Relaxed surfaces of Hg2InAgTe4 (I-4)

Miller indices refer to the conventional cell with roughly a = 6.5 Å, c = 13.0 Å. A slab's termination, or an adsorbate's site, needn't be the most stable one. Unless it was free, the lattice is the bulk crystal's, which may come from another functional.

A (102) slab (5 Ag, 10 Hg, 5 In and 20 Te atoms), relaxed in r2SCAN+rVV10 with the first 8 atoms held:
40
Lattice="6.4772 0 0 0 18.3461 0 0 0 23.6528" pbc="T T F"
In 0 0.026 11.818
Hg 0 4.612 11.818
Te 4.818 6.898 11.786
Hg 0 9.199 11.818
Te 4.875 11.54 11.809
Ag 0 13.785 11.818
Te 4.898 16.047 11.811
Te 4.841 2.31 11.866
Te 4.858 6.902 6.888
Te 4.733 16.07 6.876
Te 4.659 2.386 7.045
Te 4.712 11.489 7.197
Ag 5.865 0.04 7.758
In 5.998 4.615 7.894
Hg 6.069 9.177 7.906
Hg 6.068 13.907 7.884
Ag 3.525 6.82 9.3
Hg 3.513 16.225 9.329
Hg 3.251 2.171 9.478
In 3.166 11.485 9.539
Te 1.532 18.296 9.465
Te 1.714 4.667 9.553
Te 1.77 9.043 9.593
Te 1.718 13.868 9.642
Te 1.706 0.202 14.049
Te 1.739 13.677 13.988
Te 1.708 4.495 14.078
In 3.208 6.882 14.144
Hg 3.145 16.139 14.093
Te 1.572 9.171 14.177
Hg 3.462 11.236 14.244
Ag 3.567 2.373 14.361
In 6.065 13.814 15.652
Hg 6.021 0.176 15.781
Hg 5.983 4.581 15.803
Ag 5.885 9.209 15.847
Te 4.623 6.904 16.523
Te 4.757 16.093 16.476
Te 4.809 11.589 16.655
Te 4.759 2.334 16.825

A (110) slab (3 Ag, 6 Hg, 3 In and 12 Te atoms), relaxed in r2SCAN+rVV10 with the first 8 atoms held:
24
Lattice="7.9478 0 0 -2.6691 7.4862 0 0 0 25.9069" pbc="T T F"
Hg 0 0 11.821
Te -0.021 2.837 11.78
In 2.639 3.743 11.821
Te 2.6 6.553 11.861
Ag 3.974 0 14.111
Te 3.966 2.758 14.094
Hg -1.335 3.743 14.111
Te -1.296 6.567 14.127
Te -0.062 2.821 6.821
Te 2.535 6.646 7.064
Hg 2.263 3.929 7.85
In 7.605 0.297 7.876
Ag -1.069 3.506 9.313
Te -1.33 6.369 9.51
Hg 1.291 7.475 9.549
Te 4.107 2.832 9.565
Te 0.098 2.786 16.32
Te 2.626 6.514 16.307
In 5.258 7.465 16.464
Hg 2.837 3.688 16.664
Ag 6.237 3.934 17.978
Hg 3.575 0.335 18.121
Te -1.468 6.546 18.75
Te 3.972 2.88 19.009

A (101) slab (6 Ag, 12 Hg, 6 In and 24 Te atoms), relaxed in r2SCAN+rVV10 with the first 26 atoms held:
48
Lattice="7.9478 0 0 -2.6691 11.8301 0 0 0 31.7899" pbc="T T F"
Ag 3.974 5.32 11.547
Ag -1.335 11.235 11.547
Te 0.04 1.737 12.249
Te 2.679 7.652 12.249
Hg 5.308 1.178 12.997
Hg 0 7.093 12.997
Te 3.982 3.587 13.694
Te -1.327 9.502 13.694
Hg 1.335 2.951 14.446
Hg 3.974 8.866 14.446
Te 0.021 5.329 15.219
Te 2.66 11.244 15.219
In 5.308 4.724 15.895
In 0 10.639 15.895
Te 1.296 1.151 16.622
Te 3.935 7.066 16.622
Ag 6.643 0.582 17.344
Ag 1.335 6.497 17.344
Te 5.348 2.915 18.045
Te 0.04 8.83 18.045
Hg 2.669 2.355 18.793
Hg 5.308 8.27 18.793
Te 1.343 4.764 19.49
Te 3.982 10.679 19.49
Hg 6.643 4.129 20.242
Hg 1.335 10.044 20.242
Te 1.734 8.636 7.582
Te 6.717 2.634 7.903
Hg 7.58 0.227 8.56
Hg -0.023 7.325 9.004
Te 2.716 4.406 9.169
Hg 4.263 2.178 9.352
Te 5.547 9.667 9.438
In 2.795 9.379 10.037
In 0.267 3.578 10.178
Te 6.615 5.839 10.802
Te 1.335 11.719 10.833
Te 2.752 0.621 21.032
Te 5.231 6.509 20.976
In 0 0.243 21.624
In 2.63 5.613 21.849
Te 1.099 8.065 22.313
Te 6.768 2.555 22.54
Ag 4.061 2.465 22.65
Ag -1.716 8.357 22.666
Hg 3.207 9.308 23.343
Te 2.641 4.216 24.106
Te 5.435 10.528 24.05

A (103) slab (3 Ag, 6 Hg, 3 In and 12 Te atoms), relaxed in r2SCAN+rVV10 with the first 10 atoms held:
24
Lattice="6.4772 0 0 -3.2386 11.687 0 0 0 24.7633" pbc="T T F"
Ag 3.239 0.03 10.364
Te 1.659 2.249 10.8
In 3.239 4.528 11.263
Te 1.602 6.758 11.759
Hg 3.239 9.025 12.163
Te 1.579 11.273 12.581
Hg 0 1.835 13.063
Te 4.875 4.133 13.514
Ag 0 6.333 13.963
Te -1.579 8.552 14.4
Te 1.628 7.6 7.111
Te 4.684 0.419 7.966
In 2.711 9.708 8.388
Te 4.591 4.974 8.859
Hg -0.575 2.559 9.149
Hg 0.09 6.94 9.284
Te -1.523 9.422 9.974
In -0.059 10.924 14.861
Hg 2.83 4.484 15.218
Te 1.738 1.61 15.312
Hg 2.653 8.345 16.03
Ag 6.291 0.288 16.479
Te 1.195 6.036 16.558
Te 1.178 10.367 17.311
